Relaxed structures: P63/mmc MnSb(10-10) on Fd-3m Bi2Ir2O7(110)

3 cells of MnSb(10-10) on 1 of Bi2Ir2O7(110), with [1-21-3] along [1-10]; the film is strained by +3.3% and +2.0% in the plane and −2.9% along its normal. The learned potential PET-MAD placed the film on the substrate, for up to three pairs of terminations. DFT then relaxed up to 6 Å on each side of the interface, with the rest of the substrate held and the rest of the film rigid, and the same atoms of each slab alone.

The interface (16 Bi, 16 Ir, 24 Mn, 56 O and 24 Sb atoms), relaxed in r2SCAN+rVV10:
136
Lattice="7.2885 0 0 0 10.3076 0 0 0 40.96" pbc="T T F"
O 2.227 2.629 6.661
O 5.201 2.756 6.704
O 1.554 10.128 6.694
O 5.878 10.257 6.657
Bi 7.08 4.159 6.846
Bi 3.437 8.719 6.839
Ir 3.624 3.893 7.112
Ir 7.268 8.993 7.111
O 5.097 5.181 7.341
O 1.457 7.708 7.347
O 2.169 5.125 7.352
O 5.812 7.761 7.353
Bi 1.85 1.308 8.329
Bi 5.494 1.264 8.332
O 0.011 2.746 8.414
O 3.658 10.131 8.404
O 7.254 5.571 8.69
O 3.611 7.312 8.688
O 3.665 2.999 8.786
Ir 1.809 6.406 8.772
Ir 5.452 6.48 8.771
O 0.026 9.885 8.786
O 5.127 5.16 10.24
O 1.487 7.728 10.24
O 2.13 5.119 10.255
O 5.773 7.764 10.256
Bi 0 3.756 10.541
Bi 3.642 9.128 10.54
Ir 3.646 3.856 10.582
Ir 0 9.029 10.582
O 2.125 2.609 10.936
O 5.173 2.628 10.949
O 1.527 10.258 10.948
O 5.768 10.278 10.931
O 3.644 0.453 12.37
Ir 1.822 1.288 12.37
Ir 5.466 1.288 12.37
O 0 2.124 12.37
O 3.644 4.701 12.37
O 0 5.154 12.37
Bi 1.822 6.442 12.37
Bi 5.466 6.442 12.37
O 3.644 7.731 12.37
O 0 8.184 12.37
O 1.502 0 13.872
O 5.787 0 13.872
O 2.143 2.577 13.872
O 5.146 2.577 13.872
Bi 0 3.865 14.192
Ir 3.644 3.865 14.192
Ir 0 9.019 14.192
Bi 3.644 9.019 14.192
O 2.143 5.154 14.512
O 5.146 5.154 14.512
O 1.502 7.731 14.512
O 5.787 7.731 14.512
Ir 5.439 6.449 15.936
O 3.638 7.25 15.912
O 3.604 2.988 15.998
O 7.276 5.641 16.013
Ir 1.832 6.444 15.978
O 0.012 9.876 16.008
Bi 1.861 1.327 16.087
Bi 5.509 1.285 16.17
O 0.021 2.717 16.235
O 3.67 10.218 16.288
O 5.08 5.116 17.391
O 1.529 7.73 17.437
O 5.814 7.761 17.402
O 2.144 5.135 17.482
Ir 3.624 3.801 17.811
Ir 0.054 9.01 17.775
Bi 7.186 4.126 17.942
O 2.141 2.495 18.117
O 5.162 2.584 18.129
O 5.843 0.002 18.165
Bi 3.726 9.227 18.213
O 1.524 10.291 18.224
Bi 5.529 6.506 19.262
Ir 0.912 1.514 19.437
Bi 2.078 6.506 19.489
O 3.688 4.714 19.619
O 0.114 8.035 19.568
O 3.955 0.422 19.862
Ir 5.672 1.459 19.934
O 7.005 2.945 20.039
O 1.109 5.181 20.984
O 2.97 8.047 21.045
Sb 2.579 1.086 21.24
Sb 4.582 4.566 21.495
Sb 6.873 8.43 21.514
Mn 7.101 0.694 21.921
Mn 2.068 4.011 22.238
Mn 4.376 7.341 22.213
Mn 4.817 2.135 22.329
Mn 7.089 5.708 22.312
Mn 2.11 8.941 22.467
Sb 7.133 3.023 23.498
Sb 4.633 9.939 23.493
Sb 2.172 6.455 23.729
Sb 3.407 3.057 24.672
Sb 5.779 6.509 24.687
Sb 0.941 9.987 24.695
Mn 3.405 0.487 25.879
Mn 0.993 2.207 25.902
Mn 5.857 3.912 25.853
Mn 0.948 7.39 25.941
Mn 5.818 9.087 25.871
Mn 3.414 5.609 25.954
Sb 5.83 1.351 27.084
Sb 0.971 4.787 27.084
Sb 3.4 8.223 27.084
Sb 2.185 1.351 28.24
Sb 4.615 4.787 28.24
Sb 7.044 8.223 28.24
Mn 7.044 0.492 29.397
Mn 4.615 2.21 29.397
Mn 2.185 3.928 29.397
Mn 7.044 5.646 29.397
Mn 4.615 7.364 29.397
Mn 2.185 9.082 29.397
Sb 7.044 3.069 30.553
Sb 2.185 6.505 30.553
Sb 4.615 9.941 30.553
Sb 3.4 3.069 31.709
Sb 5.83 6.505 31.709
Sb 0.971 9.941 31.709
Mn 3.4 0.492 32.865
Mn 0.971 2.21 32.865
Mn 5.83 3.928 32.865
Mn 3.4 5.646 32.865
Mn 0.971 7.364 32.865
Mn 5.83 9.082 32.865
Sb 5.83 1.351 34.021
Sb 0.971 4.787 34.021
Sb 3.4 8.223 34.021

The strained slab of P63/mmc MnSb(10-10) alone (24 Mn and 24 Sb atoms), relaxed in r2SCAN+rVV10:
48
Lattice="7.2885 0 0 0 10.3076 0 0 0 25.92" pbc="T T F"
Sb 2.132 1.379 6.627
Sb 4.562 4.815 6.627
Sb 6.991 8.251 6.627
Mn 7.053 0.475 7.808
Mn 4.5 2.284 7.808
Mn 2.195 3.911 7.808
Mn 6.929 5.719 7.808
Mn 4.624 7.346 7.808
Mn 2.07 9.155 7.808
Sb 6.991 3.097 8.765
Sb 2.132 6.533 8.765
Sb 4.562 9.969 8.765
Sb 3.347 3.097 10.19
Sb 5.776 6.533 10.19
Sb 0.917 9.969 10.19
Mn 3.369 0.506 11.208
Mn 0.896 2.252 11.208
Mn 5.798 3.942 11.208
Mn 3.325 5.688 11.208
Mn 0.939 7.378 11.208
Mn 5.755 9.124 11.208
Sb 5.776 1.379 12.382
Sb 0.917 4.815 12.382
Sb 3.347 8.251 12.382
Sb 2.132 1.379 13.538
Sb 4.562 4.815 13.538
Sb 6.991 8.251 13.538
Mn 6.991 0.52 14.694
Mn 4.562 2.238 14.694
Mn 2.132 3.956 14.694
Mn 6.991 5.674 14.694
Mn 4.562 7.392 14.694
Mn 2.132 9.11 14.694
Sb 6.991 3.097 15.85
Sb 2.132 6.533 15.85
Sb 4.562 9.969 15.85
Sb 3.347 3.097 17.006
Sb 5.776 6.533 17.006
Sb 0.917 9.969 17.006
Mn 3.347 0.52 18.162
Mn 0.917 2.238 18.162
Mn 5.776 3.956 18.162
Mn 3.347 5.674 18.162
Mn 0.917 7.392 18.162
Mn 5.776 9.11 18.162
Sb 5.776 1.379 19.319
Sb 0.917 4.815 19.319
Sb 3.347 8.251 19.319

The interface (16 Bi, 16 Ir, 24 Mn, 56 O and 24 Sb atoms), relaxed in r2SCAN+rVV10:
136
Lattice="7.2885 0 0 0 10.3076 0 0 0 43.2" pbc="T T F"
O 5.072 2.488 7.152
O 2.067 2.638 7.167
Bi 0.242 4.015 7.257
Ir 3.664 3.769 7.496
O 2.196 5.115 7.716
O 5.062 5.089 7.698
O 7.258 2.721 8.89
O 3.609 10.265 8.87
Bi 5.41 1.253 9.004
O 0.013 5.524 9.02
Bi 1.778 1.173 9.094
O 0.009 9.94 9.136
O 3.628 2.97 9.222
Ir 1.876 6.347 9.211
Ir 5.405 6.299 9.163
O 3.65 7.158 9.212
O 5.79 7.728 10.567
O 1.521 7.762 10.589
O 2.11 5.131 10.688
O 5.172 5.128 10.681
Bi 3.677 8.987 10.725
Ir 0.001 9.054 10.906
Bi 7.274 3.722 10.96
Ir 3.641 3.873 10.969
O 2.132 2.557 11.273
O 5.149 2.557 11.268
O 1.502 10.304 11.274
O 5.78 10.273 11.298
O 0 5.119 12.704
O 3.645 7.772 12.697
O 3.642 0.457 12.793
Ir 1.834 1.274 12.773
Ir 5.456 1.268 12.769
O 7.287 2.09 12.754
O 3.646 4.722 12.792
Bi 1.819 6.479 12.808
Bi 5.48 6.49 12.798
O 7.285 8.19 12.755
O 1.502 0 14.27
O 5.787 0 14.27
O 2.143 2.577 14.27
O 5.146 2.577 14.27
Bi 0 3.865 14.591
Ir 3.644 3.865 14.591
Ir 0 9.019 14.591
Bi 3.644 9.019 14.591
O 2.143 5.154 14.911
O 5.146 5.154 14.911
O 1.502 7.731 14.911
O 5.787 7.731 14.911
Bi 1.789 1.27 16.42
Bi 5.43 1.336 16.35
O 7.273 2.591 16.446
O 3.646 3.028 16.413
O 0.008 5.619 16.388
Ir 1.824 6.427 16.392
Ir 5.479 6.425 16.401
O 3.652 7.233 16.387
O 7.286 9.869 16.403
O 3.626 10.263 16.471
O 2.147 5.138 17.878
O 5.177 5.153 17.904
O 1.496 7.716 17.887
O 5.791 7.668 17.925
Ir 3.662 3.887 18.237
Ir 7.274 9.005 18.216
Bi 3.599 8.976 18.282
Bi 0.04 3.817 18.406
O 1.49 0.014 18.525
O 5.182 2.596 18.529
O 5.707 10.231 18.477
O 2.143 2.638 18.608
Ir 5.562 1.216 19.913
O 0.035 8.04 19.948
O 3.648 0.479 19.986
O 7.257 2.104 20.046
O 3.686 4.778 20.001
Bi 5.467 6.333 19.968
Bi 1.84 6.41 19.978
Ir 1.792 1.336 20.078
O 0.029 5.154 20.169
O 3.678 7.98 20.378
O 5.806 10.128 21.342
O 1.5 10.125 21.392
Ir 0.047 8.762 21.818
Bi 3.558 9.507 21.826
O 1.478 7.349 22.167
Sb 2.148 2.975 22.394
O 6.119 7.177 22.366
Mn 1.492 5.758 23.287
Sb 4.345 6.89 23.535
Sb 6.597 0.196 23.555
Mn 7.149 2.766 24.112
Mn 4.203 4.188 24.101
Mn 6.802 7.839 24.213
Mn 2.012 0.889 24.322
Mn 4.35 9.415 24.684
Sb 6.765 5.205 25.224
Sb 4.432 1.783 25.379
Sb 1.897 8.569 25.375
Sb 3.117 5.184 26.489
Sb 0.783 1.79 26.633
Sb 5.739 8.552 26.769
Mn 5.625 0.892 27.737
Mn 3.213 2.634 27.74
Mn 0.761 4.358 27.696
Mn 5.596 5.968 27.712
Mn 3.195 7.744 27.706
Mn 0.826 9.515 27.776
Sb 3.202 0.034 28.91
Sb 5.632 3.47 28.91
Sb 0.772 6.906 28.91
Sb 6.846 0.034 30.066
Sb 1.987 3.47 30.066
Sb 4.417 6.906 30.066
Mn 1.987 0.893 31.222
Mn 6.846 2.611 31.222
Mn 4.417 4.329 31.222
Mn 1.987 6.047 31.222
Mn 6.846 7.765 31.222
Mn 4.417 9.482 31.222
Sb 4.417 1.752 32.378
Sb 6.846 5.188 32.378
Sb 1.987 8.623 32.378
Sb 0.772 1.752 33.534
Sb 3.202 5.188 33.534
Sb 5.632 8.623 33.534
Mn 5.632 0.893 34.69
Mn 3.202 2.611 34.69
Mn 0.772 4.329 34.69
Mn 5.632 6.047 34.69
Mn 3.202 7.765 34.69
Mn 0.772 9.482 34.69
Sb 3.202 0.034 35.846
Sb 5.632 3.47 35.846
Sb 0.772 6.906 35.846

The interface (16 Bi, 16 Ir, 24 Mn, 56 O and 24 Sb atoms), relaxed in r2SCAN+rVV10:
136
Lattice="7.2885 0 0 0 10.3076 0 0 0 40.96" pbc="T T F"
O 7.277 5.101 6.587
O 3.632 7.782 6.59
O 3.641 0.53 6.808
O 7.285 2.042 6.797
O 3.651 4.797 6.76
Bi 5.446 6.43 6.789
Bi 1.801 6.456 6.791
O 0.009 8.087 6.761
Ir 1.819 1.287 6.894
Ir 5.463 1.289 6.894
O 2.109 2.672 8.215
O 5.18 2.675 8.212
O 1.535 10.215 8.22
O 5.755 10.211 8.21
Bi 7.288 3.892 8.364
Bi 3.645 8.991 8.364
Ir 3.645 3.919 8.488
Ir 0.002 8.968 8.489
O 2.143 5.205 8.826
O 5.143 5.207 8.827
O 1.502 7.682 8.829
O 5.788 7.678 8.826
O 7.286 2.594 10.343
O 3.643 10.289 10.343
O 3.643 3.046 10.358
O 7.287 5.637 10.37
Ir 1.823 6.441 10.372
Ir 5.466 6.444 10.372
O 3.643 7.247 10.37
O 0.001 9.836 10.358
Bi 1.82 1.288 10.462
Bi 5.464 1.288 10.462
O 2.143 5.154 11.866
O 5.146 5.154 11.866
O 1.502 7.731 11.866
O 5.787 7.731 11.866
Bi 0 3.865 12.186
Ir 3.644 3.865 12.186
Ir 0 9.019 12.186
Bi 3.644 9.019 12.186
O 1.502 0 12.507
O 5.787 0 12.507
O 2.143 2.577 12.507
O 5.146 2.577 12.507
O 3.644 0.453 14.008
Ir 1.822 1.288 14.008
Ir 5.466 1.288 14.008
O 0 2.124 14.008
O 3.644 4.701 14.008
O 0 5.154 14.008
Bi 1.822 6.442 14.008
Bi 5.466 6.442 14.008
O 3.644 7.731 14.008
O 0 8.184 14.008
O 1.507 0.002 15.479
O 2.138 2.573 15.479
O 5.156 2.579 15.48
O 5.779 10.305 15.48
Ir 3.642 3.838 15.794
Bi 7.225 3.759 15.845
Ir 0.003 9.043 15.797
Bi 3.711 9.125 15.845
O 2.117 5.112 16.087
O 5.172 5.113 16.1
O 1.531 7.772 16.085
O 5.764 7.766 16.101
Ir 1.824 6.444 17.515
Ir 5.469 6.438 17.547
O 3.642 2.967 17.609
O 0.004 5.61 17.599
O 3.647 7.271 17.598
O 0.011 9.912 17.615
Bi 1.825 1.291 17.794
O 7.259 2.766 17.999
O 3.678 10.116 18.003
Bi 5.472 1.281 18.157
O 5.221 5.032 18.9
O 2.084 5.096 18.898
O 1.572 7.799 18.893
O 5.718 7.846 18.898
Ir 3.609 3.908 19.403
Ir 0.038 8.973 19.409
Bi 0.052 4.323 19.492
Bi 3.61 8.557 19.492
O 2.084 2.58 19.73
O 1.565 10.3 19.72
O 5.965 0.059 20
O 4.982 2.52 19.971
Sb 1.83 1.273 21.409
Sb 4.015 4.998 21.712
Sb 6.915 7.813 21.687
Mn 6.546 0.247 21.875
Mn 4.407 2.257 21.864
Mn 6.579 5.392 22.739
Mn 4.359 7.428 22.748
Mn 1.808 3.815 22.784
Mn 1.83 9.01 22.763
Sb 6.659 2.817 23.536
Sb 4.27 10.003 23.531
Sb 1.82 6.415 23.694
Sb 3.124 2.913 24.911
Sb 0.512 9.904 24.896
Sb 5.47 6.405 25.051
Mn 3.022 0.368 25.989
Mn 0.617 2.135 25.991
Mn 5.497 3.798 26.007
Mn 5.434 9.014 26.004
Mn 3.02 5.514 26.06
Mn 0.625 7.302 26.06
Sb 5.466 1.251 27.193
Sb 0.607 4.687 27.193
Sb 3.037 8.123 27.193
Sb 1.822 1.251 28.349
Sb 4.251 4.687 28.349
Sb 6.681 8.123 28.349
Mn 6.681 0.392 29.505
Mn 4.251 2.11 29.505
Mn 1.822 3.828 29.505
Mn 6.681 5.546 29.505
Mn 4.251 7.264 29.505
Mn 1.822 8.982 29.505
Sb 6.681 2.969 30.661
Sb 1.822 6.405 30.661
Sb 4.251 9.841 30.661
Sb 3.037 2.969 31.817
Sb 5.466 6.405 31.817
Sb 0.607 9.841 31.817
Mn 3.037 0.392 32.973
Mn 0.607 2.11 32.973
Mn 5.466 3.828 32.973
Mn 3.037 5.546 32.973
Mn 0.607 7.264 32.973
Mn 5.466 8.982 32.973
Sb 5.466 1.251 34.129
Sb 0.607 4.687 34.129
Sb 3.037 8.123 34.129
